Relaxed structures from a DFT study of H on N's site at the threading edge (a-type) dislocation in GaN (P63mc)

They can include metastable forms and reference structures, such as a clean host or a free molecule. Learned potentials proposed many of the starting structures, and made any amorphous part.

The defect in the dipole's cell (Ga340HN339), relaxed in r2SCAN:
680
Lattice="27.1054 0 -0.0001 1.511 27.6512 -0.0001 0 0 10.3674" pbc="T T T"
Ga 22.858 1.597 -0.001
Ga 26.25 1.759 0
Ga 2.558 1.94 0
Ga 4.122 4.736 0.001
Ga 7.871 4.749 0
Ga 21.071 9.786 0.001
Ga 24.157 9.864 0.003
Ga 27.191 10.045 0.003
Ga 22.566 12.599 0.003
Ga 25.587 12.765 0.006
Ga 1.443 13.053 0.002
Ga 4.451 13.26 0
Ga 24.03 15.465 0.011
Ga 26.986 15.763 0.007
Ga 2.898 15.969 0.005
Ga 5.968 16.05 0.002
Ga 9.042 16.008 0
Ga 22.466 18.091 0.04
Ga 25.365 18.48 0.013
Ga 1.293 18.683 0.01
Ga 10.609 18.743 -0.001
Ga 4.386 18.794 0.005
Ga 7.504 18.813 0.002
Ga 23.497 21.176 0.038
Ga 26.611 21.351 0.012
Ga 2.696 21.496 0.005
Ga 5.904 21.561 0.002
Ga 21.047 23.636 0.01
Ga 24.582 23.938 0.012
Ga 27.974 24.117 0.006
Ga 4.21 24.252 0.002
Ga 7.51 24.289 -0.001
Ga 22.721 26.475 0
Ga 26.152 26.675 0.004
Ga 2.452 26.852 0.002
Ga 5.841 27 -0.001
N 17.977 9.82 1.944
N 21.075 9.789 1.945
N 24.166 9.868 1.946
N 14.906 9.951 1.944
N 11.877 10.137 1.943
N 27.208 10.056 1.946
N 3.034 10.374 1.926
N 8.942 10.411 1.923
N 5.987 10.646 1.901
N 19.524 12.573 1.934
N 22.568 12.599 1.938
N 16.5 12.706 1.937
N 25.58 12.78 1.945
N 13.505 12.908 1.94
N 1.434 13.066 1.941
N 10.53 13.128 1.936
N 4.436 13.289 1.931
N 7.525 13.308 1.93
N 21.031 15.317 1.915
N 18.041 15.437 1.926
N 24.024 15.482 1.943
N 15.073 15.677 1.935
N 26.975 15.783 1.948
N 12.08 15.873 1.938
N 2.887 15.988 1.944
N 9.053 16.026 1.939
N 5.968 16.065 1.941
N 19.57 18.132 1.887
N 22.492 18.132 1.942
N 16.671 18.431 1.922
N 13.669 18.615 1.936
N 4.387 18.801 1.949
N 7.508 18.82 1.946
N 10.613 18.754 1.943
N 18.562 21.123 1.89
N 15.465 21.296 1.945
N 12.299 21.447 1.948
N 19.523 1.523 1.963
N 16.199 1.577 1.963
N 22.857 1.571 1.965
N 12.826 1.738 1.962
N 26.253 1.73 1.965
N 2.563 1.914 1.967
N 9.427 1.922 1.966
N 5.998 2.089 1.973
N 17.885 4.274 1.958
N 21.164 4.263 1.959
N 24.47 4.336 1.961
N 14.593 4.365 1.959
N 0.73 4.498 1.964
N 11.249 4.528 1.962
N 4.169 4.708 1.972
N 7.822 4.722 1.972
N 19.525 7.012 1.953
N 22.731 7.035 1.954
N 16.326 7.072 1.952
N 25.951 7.149 1.955
N 13.124 7.206 1.954
N 2.091 7.361 1.953
N 9.895 7.405 1.952
N 5.211 7.793 1.951
N 6.78 7.802 1.952
N 25.373 18.5 1.953
N 1.294 18.696 1.951
N 23.52 21.183 1.971
N 26.615 21.348 1.966
N 2.698 21.489 1.958
N 9.109 21.539 1.952
N 5.905 21.555 1.955
N 21.04 23.614 1.983
N 17.511 23.864 1.96
N 24.581 23.906 1.976
N 14.131 24.059 1.956
N 27.974 24.09 1.966
N 4.208 24.23 1.962
N 10.806 24.212 1.957
N 7.51 24.273 1.96
N 19.356 26.444 1.969
N 22.718 26.449 1.971
N 15.947 26.624 1.962
N 26.15 26.64 1.968
N 2.451 26.821 1.966
N 12.557 26.812 1.961
N 5.836 26.973 1.966
N 9.183 26.97 1.965
Ga 19.915 19.947 2.48
Ga 22.164 19.969 2.487
Ga 17.855 0.658 2.589
Ga 21.194 0.662 2.591
Ga 14.479 0.814 2.589
Ga 24.589 0.826 2.594
Ga 0.892 1.006 2.595
Ga 11.09 1 2.591
Ga 4.312 1.175 2.591
Ga 7.684 1.174 2.59
Ga 16.223 3.429 2.589
Ga 19.522 3.373 2.591
Ga 22.83 3.42 2.591
Ga 12.888 3.58 2.59
Ga 26.185 3.568 2.593
Ga 2.483 3.754 2.597
Ga 9.504 3.765 2.595
Ga 5.998 3.967 2.597
Ga 17.911 6.119 2.591
Ga 21.134 6.107 2.591
Ga 14.69 6.211 2.589
Ga 24.371 6.179 2.592
Ga 0.526 6.335 2.592
Ga 11.453 6.37 2.589
Ga 3.817 6.531 2.593
Ga 8.177 6.549 2.592
Ga 16.404 8.915 2.592
Ga 19.519 8.852 2.593
Ga 22.646 8.874 2.595
Ga 25.752 8.985 2.597
Ga 13.325 9.051 2.593
Ga 1.698 9.187 2.598
Ga 10.291 9.238 2.595
Ga 4.61 9.55 2.59
Ga 7.377 9.564 2.589
Ga 21.054 11.619 2.592
Ga 17.979 11.654 2.59
Ga 24.124 11.7 2.596
Ga 14.944 11.795 2.59
Ga 27.149 11.897 2.596
Ga 11.943 11.989 2.589
Ga 3.005 12.194 2.594
Ga 8.97 12.233 2.591
Ga 5.986 12.401 2.592
Ga 19.509 14.391 2.585
Ga 22.566 14.416 2.591
Ga 16.494 14.54 2.584
Ga 25.582 14.609 2.599
Ga 13.516 14.756 2.586
Ga 1.439 14.896 2.597
Ga 10.524 14.96 2.589
Ga 4.446 15.093 2.596
Ga 7.504 15.113 2.593
Ga 21.023 17.11 2.572
Ga 18.052 17.26 2.562
Ga 24.022 17.296 2.61
Ga 15.114 17.522 2.581
Ga 26.946 17.618 2.601
Ga 12.103 17.71 2.587
Ga 2.868 17.81 2.598
Ga 9.047 17.85 2.591
Ga 5.953 17.886 2.594
Ga 16.96 20.252 2.568
Ga 25.124 20.313 2.622
Ga 13.838 20.446 2.581
Ga 1.144 20.519 2.6
Ga 4.32 20.628 2.594
Ga 7.505 20.648 2.591
Ga 10.682 20.584 2.587
Ga 19.151 22.878 2.561
Ga 22.931 22.933 2.606
Ga 15.754 23.111 2.578
Ga 26.339 23.163 2.594
Ga 2.576 23.317 2.593
Ga 12.428 23.277 2.583
Ga 5.871 23.387 2.591
Ga 9.144 23.373 2.588
Ga 21.035 25.523 2.586
Ga 17.604 25.698 2.584
Ga 24.483 25.734 2.597
Ga 14.208 25.891 2.587
Ga 27.896 25.919 2.595
Ga 4.175 26.069 2.592
Ga 7.51 26.115 2.59
Ga 10.839 26.053 2.588
N 17.915 6.123 4.544
N 21.128 6.112 4.545
N 14.714 6.21 4.543
N 24.346 6.183 4.545
N 0.444 6.326 4.542
N 11.537 6.358 4.54
N 3.559 6.49 4.522
N 8.438 6.506 4.521
N 19.517 8.844 4.537
N 16.405 8.903 4.536
N 22.641 8.867 4.539
N 13.342 9.035 4.535
N 25.736 8.973 4.538
N 1.658 9.167 4.534
N 10.332 9.215 4.531
N 4.537 9.535 4.503
N 7.451 9.549 4.502
N 17.969 11.635 4.529
N 21.054 11.603 4.532
N 24.133 11.682 4.535
N 14.937 11.778 4.531
N 27.153 11.883 4.537
N 11.939 11.969 4.533
N 3.001 12.19 4.525
N 8.976 12.226 4.523
N 5.986 12.366 4.512
N 19.5 14.359 4.518
N 22.58 14.384 4.525
N 16.489 14.525 4.522
N 25.586 14.602 4.538
N 13.509 14.737 4.53
N 1.443 14.887 4.536
N 10.516 14.949 4.53
N 4.451 15.077 4.53
N 7.496 15.096 4.528
N 21.034 17.03 4.495
N 18.078 17.25 4.496
N 23.988 17.299 4.538
N 15.133 17.508 4.525
N 26.924 17.611 4.544
N 12.108 17.699 4.533
N 2.859 17.802 4.541
N 9.043 17.841 4.536
N 5.948 17.879 4.538
N 20.245 19.868 4.533
N 21.816 19.884 4.536
N 17.115 20.244 4.529
N 13.888 20.443 4.539
N 4.301 20.631 4.549
N 10.694 20.584 4.542
N 7.502 20.651 4.545
N 19.203 22.921 4.546
N 15.777 23.125 4.547
N 12.435 23.29 4.548
N 9.144 23.385 4.549
N 17.851 0.683 4.557
N 21.198 0.688 4.559
N 14.478 0.84 4.554
N 24.587 0.853 4.557
N 0.889 1.034 4.559
N 11.09 1.025 4.555
N 4.315 1.208 4.562
N 7.679 1.205 4.561
N 16.223 3.445 4.551
N 19.522 3.389 4.552
N 22.828 3.439 4.553
N 12.895 3.595 4.551
N 26.176 3.587 4.554
N 2.469 3.768 4.561
N 9.517 3.777 4.559
N 5.997 4.027 4.573
N 24.951 20.306 4.573
N 28.193 20.519 4.556
N 22.872 22.955 4.576
N 26.312 23.174 4.561
N 2.565 23.332 4.556
N 5.867 23.401 4.552
N 21.036 25.562 4.565
N 17.607 25.725 4.554
N 24.475 25.754 4.564
N 14.21 25.914 4.552
N 27.89 25.943 4.559
N 4.175 26.095 4.558
N 7.508 26.136 4.555
N 10.835 26.077 4.554
Ga 4.883 7.712 5.087
Ga 7.11 7.724 5.086
Ga 19.523 1.544 5.181
Ga 16.195 1.602 5.18
Ga 22.86 1.599 5.183
Ga 12.827 1.761 5.181
Ga 26.249 1.756 5.184
Ga 2.558 1.938 5.184
Ga 9.432 1.943 5.181
Ga 5.999 2.122 5.18
Ga 17.885 4.287 5.18
Ga 21.162 4.278 5.181
Ga 14.598 4.378 5.178
Ga 24.463 4.354 5.18
Ga 0.709 4.511 5.179
Ga 11.269 4.538 5.176
Ga 4.122 4.736 5.184
Ga 7.87 4.749 5.184
Ga 19.523 7.014 5.181
Ga 22.717 7.039 5.181
Ga 16.337 7.073 5.179
Ga 25.907 7.149 5.18
Ga 13.17 7.204 5.177
Ga 1.943 7.353 5.181
Ga 10.045 7.394 5.178
Ga 17.974 9.81 5.182
Ga 21.072 9.78 5.184
Ga 14.911 9.94 5.181
Ga 24.161 9.858 5.187
Ga 27.191 10.047 5.187
Ga 11.895 10.123 5.181
Ga 3.011 10.373 5.181
Ga 8.968 10.408 5.178
Ga 5.989 10.57 5.168
Ga 19.516 12.553 5.182
Ga 22.574 12.579 5.188
Ga 16.493 12.694 5.179
Ga 25.584 12.77 5.188
Ga 13.498 12.889 5.179
Ga 1.442 13.056 5.186
Ga 10.524 13.116 5.181
Ga 4.45 13.262 5.184
Ga 7.512 13.28 5.182
Ga 21.032 15.275 5.187
Ga 18.046 15.429 5.171
Ga 24.015 15.474 5.192
Ga 15.07 15.658 5.175
Ga 26.98 15.769 5.192
Ga 12.074 15.856 5.181
Ga 2.895 15.971 5.189
Ga 9.043 16.009 5.184
Ga 5.967 16.051 5.186
Ga 19.636 18.105 5.166
Ga 22.409 18.13 5.192
Ga 16.719 18.41 5.169
Ga 25.333 18.479 5.207
Ga 13.689 18.599 5.178
Ga 1.276 18.683 5.195
Ga 10.617 18.742 5.183
Ga 4.38 18.794 5.189
Ga 7.505 18.812 5.186
Ga 18.829 21.102 5.167
Ga 23.212 21.13 5.207
Ga 15.557 21.283 5.165
Ga 26.518 21.34 5.191
Ga 12.329 21.445 5.177
Ga 2.666 21.492 5.188
Ga 9.114 21.541 5.182
Ga 5.896 21.559 5.185
Ga 21.034 23.682 5.189
Ga 17.527 23.88 5.18
Ga 24.558 23.913 5.195
Ga 14.141 24.072 5.178
Ga 27.96 24.106 5.189
Ga 4.204 24.247 5.185
Ga 10.808 24.227 5.18
Ga 7.509 24.287 5.183
Ga 19.349 26.477 5.18
Ga 22.721 26.484 5.185
Ga 15.947 26.65 5.182
Ga 26.146 26.667 5.188
Ga 2.449 26.847 5.186
Ga 12.557 26.835 5.181
Ga 5.839 26.997 5.183
Ga 9.179 26.993 5.181
N 19.523 1.522 7.147
N 16.199 1.577 7.147
N 22.857 1.57 7.15
N 12.826 1.737 7.147
N 26.252 1.728 7.149
N 9.427 1.922 7.149
N 17.885 4.274 7.142
N 21.164 4.263 7.143
N 24.47 4.336 7.145
N 14.593 4.364 7.143
N 0.729 4.498 7.148
N 11.249 4.528 7.146
N 19.525 7.011 7.137
N 22.731 7.035 7.138
N 16.326 7.072 7.136
N 25.951 7.149 7.14
N 13.124 7.206 7.137
N 2.09 7.361 7.137
N 9.895 7.405 7.135
N 5.211 7.793 7.135
N 6.78 7.802 7.135
N 17.977 9.819 7.128
N 21.075 9.789 7.129
N 24.166 9.869 7.131
N 14.906 9.95 7.128
N 11.877 10.136 7.126
N 27.207 10.057 7.129
N 3.033 10.374 7.109
N 8.942 10.411 7.107
N 5.987 10.646 7.085
N 19.523 12.572 7.119
N 22.567 12.599 7.125
N 16.499 12.703 7.12
N 25.577 12.783 7.127
N 13.504 12.907 7.123
N 1.433 13.067 7.124
N 10.53 13.128 7.12
N 4.436 13.29 7.115
N 7.524 13.309 7.113
N 21.028 15.315 7.112
N 18.037 15.431 7.104
N 24.016 15.486 7.123
N 15.071 15.675 7.118
N 26.972 15.785 7.132
N 12.079 15.873 7.122
N 2.885 15.988 7.127
N 9.053 16.026 7.123
N 5.967 16.065 7.125
N 19.549 18.113 7.084
N 22.467 18.154 7.11
N 16.668 18.426 7.103
N 25.363 18.499 7.14
N 13.666 18.617 7.119
N 1.287 18.696 7.134
N 4.384 18.801 7.132
N 7.506 18.819 7.129
N 10.612 18.754 7.125
N 18.566 21.124 7.097
N 23.426 21.149 7.139
N 15.461 21.299 7.111
N 26.594 21.349 7.135
N 12.298 21.448 7.128
N 2.69 21.488 7.138
N 9.107 21.539 7.134
N 5.902 21.554 7.137
N 17.513 23.861 7.148
N 14.13 24.059 7.139
N 27.971 24.087 7.149
N 4.207 24.229 7.145
N 10.805 24.213 7.141
N 7.509 24.273 7.143
N 15.948 26.623 7.148
N 2.45 26.82 7.149
N 12.557 26.812 7.145
N 5.836 26.973 7.15
N 9.183 26.97 7.148
N 2.563 1.914 7.151
N 5.998 2.089 7.157
N 4.169 4.708 7.156
N 7.822 4.722 7.155
N 21.034 23.61 7.169
N 24.574 23.891 7.158
N 19.355 26.443 7.153
N 22.716 26.446 7.157
N 26.147 26.636 7.151
Ga 19.856 19.907 7.731
Ga 17.855 0.656 7.773
Ga 21.193 0.66 7.775
Ga 14.48 0.813 7.774
Ga 24.588 0.824 7.777
Ga 0.892 1.005 7.778
Ga 11.09 1 7.775
Ga 4.311 1.175 7.775
Ga 7.684 1.173 7.773
Ga 16.223 3.428 7.773
Ga 19.522 3.373 7.774
Ga 22.829 3.419 7.775
Ga 12.888 3.58 7.774
Ga 26.184 3.567 7.776
Ga 2.483 3.754 7.781
Ga 9.504 3.765 7.778
Ga 5.997 3.967 7.78
Ga 17.911 6.119 7.774
Ga 21.134 6.106 7.775
Ga 14.69 6.21 7.773
Ga 24.37 6.178 7.776
Ga 0.525 6.335 7.775
Ga 11.453 6.37 7.772
Ga 3.817 6.531 7.776
Ga 8.177 6.548 7.776
Ga 16.403 8.915 7.776
Ga 19.519 8.851 7.777
Ga 22.646 8.874 7.779
Ga 25.752 8.986 7.781
Ga 13.325 9.05 7.776
Ga 1.697 9.187 7.782
Ga 10.291 9.238 7.778
Ga 4.609 9.55 7.774
Ga 7.377 9.564 7.772
Ga 21.053 11.618 7.777
Ga 17.978 11.652 7.775
Ga 24.124 11.701 7.781
Ga 14.943 11.794 7.773
Ga 27.147 11.899 7.779
Ga 11.942 11.988 7.773
Ga 3.005 12.195 7.778
Ga 8.97 12.233 7.774
Ga 5.986 12.401 7.776
Ga 19.503 14.388 7.771
Ga 22.566 14.416 7.781
Ga 16.491 14.536 7.768
Ga 25.577 14.614 7.78
Ga 13.514 14.755 7.769
Ga 1.436 14.897 7.78
Ga 10.523 14.96 7.773
Ga 4.445 15.094 7.78
Ga 7.503 15.113 7.777
Ga 21.019 17.111 7.766
Ga 18.03 17.243 7.763
Ga 24.002 17.302 7.782
Ga 15.106 17.52 7.762
Ga 26.94 17.619 7.787
Ga 12.1 17.711 7.77
Ga 2.864 17.811 7.782
Ga 9.045 17.85 7.775
Ga 5.951 17.886 7.778
Ga 22.136 19.935 7.82
Ga 16.927 20.247 7.75
Ga 25.099 20.319 7.775
Ga 13.832 20.448 7.762
Ga 1.134 20.52 7.775
Ga 4.316 20.628 7.775
Ga 7.503 20.648 7.773
Ga 10.679 20.585 7.768
Ga 19.152 22.876 7.783
Ga 22.927 22.923 7.793
Ga 15.751 23.11 7.762
Ga 26.339 23.161 7.779
Ga 2.575 23.316 7.776
Ga 12.427 23.277 7.767
Ga 5.87 23.387 7.774
Ga 9.143 23.373 7.771
Ga 21.033 25.518 7.774
Ga 17.605 25.695 7.773
Ga 24.481 25.727 7.776
Ga 14.207 25.891 7.771
Ga 27.895 25.917 7.777
Ga 4.174 26.068 7.775
Ga 7.509 26.115 7.773
Ga 10.838 26.053 7.771
N 17.852 0.672 9.742
N 21.195 0.682 9.743
N 14.482 0.83 9.738
N 24.589 0.858 9.74
N 0.891 1.037 9.742
N 11.091 1.025 9.739
N 4.316 1.21 9.745
N 7.679 1.206 9.744
N 16.224 3.441 9.735
N 19.521 3.386 9.736
N 22.827 3.438 9.737
N 12.897 3.592 9.735
N 26.176 3.589 9.737
N 2.47 3.77 9.744
N 9.518 3.777 9.743
N 17.916 6.122 9.728
N 21.128 6.112 9.729
N 14.716 6.209 9.726
N 24.345 6.183 9.729
N 0.443 6.327 9.726
N 11.538 6.356 9.723
N 3.559 6.49 9.705
N 8.438 6.506 9.704
N 19.517 8.847 9.721
N 16.407 8.905 9.72
N 22.639 8.87 9.722
N 13.343 9.034 9.719
N 25.733 8.976 9.722
N 1.658 9.166 9.717
N 10.332 9.214 9.715
N 4.537 9.534 9.686
N 7.452 9.548 9.685
N 17.972 11.641 9.714
N 21.053 11.611 9.716
N 24.125 11.693 9.72
N 14.937 11.776 9.715
N 27.154 11.879 9.72
N 11.937 11.966 9.716
N 3.002 12.188 9.709
N 8.975 12.225 9.706
N 5.987 12.364 9.696
N 19.498 14.378 9.702
N 22.562 14.419 9.714
N 16.485 14.523 9.707
N 25.594 14.592 9.719
N 13.502 14.731 9.713
N 1.448 14.883 9.719
N 10.513 14.946 9.714
N 4.453 15.075 9.713
N 7.496 15.094 9.712
N 20.988 17.141 9.69
N 18.043 17.245 9.688
N 24.023 17.277 9.712
N 15.099 17.494 9.706
N 26.947 17.603 9.728
N 12.094 17.696 9.716
N 2.871 17.798 9.724
N 9.039 17.839 9.719
N 5.951 17.877 9.721
N 16.957 20.23 9.698
N 25.121 20.317 9.729
N 13.842 20.443 9.72
N 1.144 20.52 9.732
N 4.318 20.631 9.73
N 10.68 20.584 9.724
N 7.502 20.651 9.727
N 19.209 22.807 9.748
N 15.763 23.121 9.731
N 26.336 23.184 9.748
N 2.575 23.337 9.74
N 12.429 23.293 9.732
N 5.87 23.403 9.735
N 9.143 23.387 9.733
N 17.616 25.693 9.742
N 24.484 25.766 9.743
N 14.208 25.916 9.735
N 27.896 25.952 9.742
N 4.178 26.099 9.741
N 7.509 26.138 9.738
N 10.835 26.079 9.738
N 5.998 4.028 9.756
N 22.283 19.883 9.775
N 22.925 22.952 9.763
N 21.036 25.53 9.752
H 21.343 20.162 10.055
Ga 4.884 7.711 10.27
Ga 7.11 7.723 10.27
Ga 19.551 18.264 10.316
Ga 16.669 18.4 10.349
Ga 18.747 20.89 10.293
Ga 19.522 1.54 10.365
Ga 16.197 1.597 10.364
Ga 12.83 1.757 10.364
Ga 9.432 1.944 10.365
Ga 5.999 2.123 10.364
Ga 17.885 4.286 10.364
Ga 21.161 4.277 10.365
Ga 14.6 4.377 10.361
Ga 24.462 4.354 10.364
Ga 0.709 4.513 10.362
Ga 11.27 4.537 10.359
Ga 19.523 7.016 10.364
Ga 22.716 7.041 10.365
Ga 16.338 7.073 10.363
Ga 13.171 7.202 10.36
Ga 25.905 7.151 10.364
Ga 1.943 7.352 10.364
Ga 10.045 7.392 10.362
Ga 17.975 9.814 10.366
Ga 14.911 9.94 10.365
Ga 11.895 10.121 10.365
Ga 3.011 10.372 10.364
Ga 8.968 10.407 10.361
Ga 5.989 10.569 10.351
Ga 19.518 12.568 10.366
Ga 16.492 12.694 10.363
Ga 13.496 12.886 10.363
Ga 10.523 13.115 10.364
Ga 7.512 13.279 10.366
Ga 21.01 15.338 10.361
Ga 18.039 15.437 10.361
Ga 15.062 15.651 10.359
Ga 12.07 15.854 10.364
Ga 13.669 18.599 10.361
Ga 15.494 21.288 10.36
Ga 12.306 21.448 10.362
Ga 9.109 21.543 10.366
Ga 17.534 23.832 10.364
Ga 14.136 24.076 10.362
Ga 10.805 24.23 10.364
Ga 19.351 26.461 10.364
Ga 15.952 26.637 10.365
Ga 12.557 26.836 10.365
Ga 9.179 26.995 10.365
